Relaxed surfaces of Ca3Mg3Al4C4O4 (R-3m)

Miller indices refer to the conventional cell with roughly a = 3.3 Å, c = 66.2 Å. A slab's termination, or an adsorbate's site, needn't be the most stable one. Unless it was free, the lattice is the bulk crystal's, which may come from another functional.

A (0 1 -1 14) slab (20 Al, 20 C, 15 Ca, 15 Mg and 20 O atoms), relaxed in r2SCAN:
90
Lattice="3.3446 0 0 0 26.0793 0 0 0 27.1819" pbc="T T F"
Al 0 6.353 7.677
C 1.672 5.419 8.065
Al 1.672 12.88 8.216
Mg 0 3.462 8.346
Ca 0 0.346 8.421
O 1.672 2.053 8.463
Mg 1.672 9.973 8.53
O 1.672 24.769 8.526
C 0 8.194 8.598
C 0 11.915 8.558
Ca 0 23.043 8.59
O 1.672 21.358 8.736
Ca 0 19.63 8.84
O 1.672 17.939 9.08
C 1.672 14.656 9.206
Mg 0 16.428 9.229
Al 1.672 7.391 9.253
Al 0 13.837 9.831
Al 1.672 4.884 10.011
Al 0 11.298 10.48
Mg 1.672 2.038 10.608
C 0 3.971 10.577
O 0 0.568 10.777
O 0 23.253 10.936
Ca 1.672 24.933 10.862
C 1.672 6.726 11.148
Mg 0 8.567 11.126
C 1.672 10.388 11.082
Ca 1.672 21.539 11.065
O 0 19.858 11.198
Ca 1.672 18.159 11.35
O 0 16.455 11.523
Al 0 5.826 11.731
C 0 13.154 11.704
Mg 1.672 14.999 11.729
Al 1.672 12.252 12.253
Al 0 3.332 12.459
Mg 0 0.568 13.044
C 1.672 2.425 13.025
Al 1.672 9.778 12.989
O 1.672 25.154 13.228
Ca 0 23.443 13.325
O 1.672 21.763 13.443
C 0 5.199 13.619
Mg 1.672 7.035 13.591
C 0 8.87 13.563
Ca 0 20.074 13.591
O 1.672 18.385 13.739
Ca 0 16.705 13.857
O 1.672 14.994 13.954
Mg 0 13.501 14.138
Al 1.672 4.291 14.193
C 1.672 11.644 14.157
Al 0 10.737 14.722
Al 1.672 1.817 14.929
C 0 0.915 15.478
Al 0 8.243 15.451
Mg 1.672 25.149 15.453
O 0 23.693 15.658
Ca 1.672 21.989 15.832
C 1.672 7.343 16.034
O 0 20.291 15.984
C 1.672 3.681 16.1
Mg 0 5.502 16.056
Ca 1.672 18.609 16.117
O 0 16.895 16.246
Ca 1.672 15.216 16.32
O 0 13.501 16.405
C 0 10.098 16.605
Mg 1.672 12.031 16.574
Al 0 2.771 16.702
Al 1.672 9.185 17.171
Al 0 0.232 17.351
Al 1.672 6.679 17.929
Mg 0 23.72 17.953
C 1.672 25.492 17.975
O 1.672 22.209 18.102
Ca 0 20.519 18.342
O 1.672 18.791 18.446
C 0 2.154 18.624
C 0 5.876 18.584
Ca 0 17.105 18.592
Mg 1.672 4.096 18.652
O 1.672 12.016 18.719
O 1.672 15.379 18.655
Mg 0 10.607 18.836
Ca 0 13.724 18.761
Al 1.672 1.189 18.966
C 1.672 8.65 19.117
Al 0 7.716 19.505

A (0 1 -1 17) slab (20 Al, 20 C, 15 Ca, 15 Mg and 20 O atoms), relaxed in r2SCAN with the first 35 atoms held:
90
Lattice="3.3446 0 0 1.6723 27.6916 0 0 0 27.2619" pbc="T T F"
C 1.672 9.668 11.447
Al 3.345 5.055 11.649
Al 3.345 2.514 12.176
C 3.345 12.397 12.257
O 3.345 15.743 12.322
Mg 1.672 14.22 12.399
Ca 1.672 17.433 12.366
O 3.345 19.129 12.415
Ca 1.672 20.824 12.465
O 3.345 22.52 12.514
Mg 1.672 27.429 12.53
Ca 1.672 24.216 12.563
O 3.345 25.905 12.607
C 1.672 1.56 12.672
Al 1.672 11.443 12.753
Al 1.672 8.901 13.28
C 3.345 4.288 13.482
Mg 1.672 6.12 13.631
C 3.345 7.952 13.78
Al 1.672 3.339 13.982
Al 1.672 0.797 14.509
C 1.672 10.68 14.589
Mg 3.345 12.503 14.732
O 1.672 14.026 14.654
Ca 3.345 15.716 14.699
O 1.672 17.412 14.748
Ca 3.345 19.107 14.797
O 1.672 20.803 14.846
Ca 3.345 22.499 14.896
O 1.672 24.188 14.94
Mg 3.345 25.712 14.863
C 1.672 27.535 15.005
Al 3.345 9.726 15.086
Al 3.345 7.185 15.613
C 1.672 2.572 15.815
Al 3.345 5.962 7.658
Ca 1.672 20.934 7.706
O 3.345 19.11 7.787
O 3.345 22.557 7.768
Ca 1.672 24.291 7.787
Mg 1.672 17.858 7.879
O 3.345 25.948 7.867
Ca 1.672 27.631 7.902
C 1.672 4.988 7.96
O 1.672 1.603 8.064
Mg 3.345 3.035 8.067
C 3.345 7.714 8.736
Al 1.672 12.4 8.748
Mg 1.672 9.466 8.839
C 3.345 11.424 9.043
Al 1.672 6.851 9.331
Al 1.672 4.284 9.856
C 1.672 14.089 9.904
O 1.672 17.414 9.902
O 1.672 20.838 10.048
Mg 3.345 15.776 10.056
Ca 3.345 19.159 10.092
Ca 3.345 22.559 10.13
O 1.672 24.231 10.136
Mg 1.672 1.428 10.217
Ca 3.345 25.934 10.23
C 3.345 3.309 10.337
O 1.672 27.611 10.253
Al 3.345 13.178 10.444
Al 3.345 10.612 10.912
C 1.672 6.012 11.141
Mg 3.345 7.835 11.345
Mg 3.345 4.413 15.911
C 1.672 6.155 15.976
Al 3.345 1.622 16.349
Al 1.672 26.714 16.82
C 3.345 9.013 16.933
Mg 1.672 10.935 16.87
O 3.345 12.373 16.85
Ca 1.672 14.04 17.025
O 3.345 15.711 17.036
Ca 1.672 17.404 17.135
O 3.345 19.088 17.134
Ca 1.672 20.812 17.234
O 3.345 22.508 17.17
Mg 1.672 24.049 17.159
C 3.345 25.825 17.355
Al 1.672 8.197 17.695
Al 1.672 5.417 17.817
C 3.345 0.8 18.2
Mg 1.672 2.783 18.364
C 3.345 4.433 18.376
Al 3.345 27.522 18.496
C 1.672 6.947 19.205
Al 3.345 6.136 19.572

A (0001) slab (4 Al, 4 C, 3 Ca, 3 Mg and 4 O atoms), relaxed in r2SCAN with the first 9 atoms held:
18
Lattice="3.3446 0 0 -1.6723 2.8965 0 0 0 35.5881" pbc="T T F"
Ca 1.672 0.966 12.104
O 0 1.931 13.5
Ca 0 0 14.894
O 1.672 0.966 16.289
Ca 0 1.931 17.684
O 0 0 19.071
Mg 1.672 0.966 20.252
C 0 1.931 21.805
Al 0 0 22.279
Al 0 0 7.53
C 1.672 0.966 7.959
Mg 0 1.931 9.533
O 0 0 10.72
Al 0 1.931 24.016
C 0 0 24.48
Mg 1.672 0.966 26.05
C 0 1.931 27.633
Al 0 0 28.059

A (0 1 -1 11) slab (16 Al, 16 C, 12 Ca, 12 Mg and 16 O atoms), relaxed in r2SCAN with the first 28 atoms held:
72
Lattice="3.3446 0 0 1.6723 24.7025 0 0 0 26.2259" pbc="T T F"
O 3.345 18.905 11.036
Ca 1.672 17.231 11.308
O 3.345 15.556 11.58
Al 3.345 6.922 11.746
Al 1.672 0.44 11.868
Ca 1.672 13.881 11.852
O 3.345 12.214 12.128
C 1.672 6.083 12.416
Mg 1.672 10.733 12.492
C 1.672 24.3 12.536
Mg 3.345 4.257 12.616
C 3.345 8.916 12.696
Mg 3.345 22.483 12.74
C 1.672 2.43 12.815
O 1.672 21.002 13.104
Al 1.672 8.073 13.364
Ca 3.345 19.335 13.38
Al 3.345 1.592 13.486
O 1.672 17.66 13.651
Ca 3.345 15.985 13.923
O 1.672 14.311 14.196
Al 1.672 5.676 14.361
Ca 3.345 12.636 14.467
Al 1.672 23.898 14.483
O 1.672 10.969 14.743
C 3.345 4.838 15.032
Mg 3.345 9.487 15.107
C 3.345 23.055 15.151
Mg 3.345 24.597 7.945
O 1.672 23.364 8.134
Ca 3.345 21.638 8.203
O 1.672 20.089 8.47
Ca 3.345 18.384 8.702
O 1.672 16.783 8.995
Al 3.345 1.901 9.319
Al 1.672 8.254 9.274
Ca 3.345 15.064 9.254
O 1.672 13.421 9.615
C 3.345 7.334 9.749
C 1.672 0.934 9.871
Mg 1.672 5.451 9.943
Mg 3.345 11.925 9.936
C 1.672 10.129 10.065
C 3.345 3.7 10.19
Mg 1.672 23.595 10.235
O 3.345 22.223 10.516
Al 3.345 9.37 10.758
Ca 1.672 20.51 10.81
Al 1.672 2.913 10.893
Mg 1.672 2.971 15.255
C 1.672 7.635 15.306
Mg 1.672 21.172 15.284
C 3.345 1.174 15.425
O 3.345 19.775 15.554
Al 3.345 6.786 15.973
Ca 1.672 18.119 16.03
Al 1.672 0.335 16.186
O 3.345 16.412 16.233
Ca 1.672 14.762 16.535
O 3.345 13.059 16.775
Al 3.345 4.393 16.976
Ca 1.672 11.444 17.062
Al 3.345 22.442 17.085
O 3.345 9.737 17.218
Mg 1.672 8.365 17.5
C 1.672 3.686 17.714
C 1.672 22.124 17.843
Mg 3.345 1.941 18.017
C 3.345 6.482 17.964
C 1.672 0.204 18.198
Al 1.672 5.589 18.443
Al 1.672 23.926 18.554
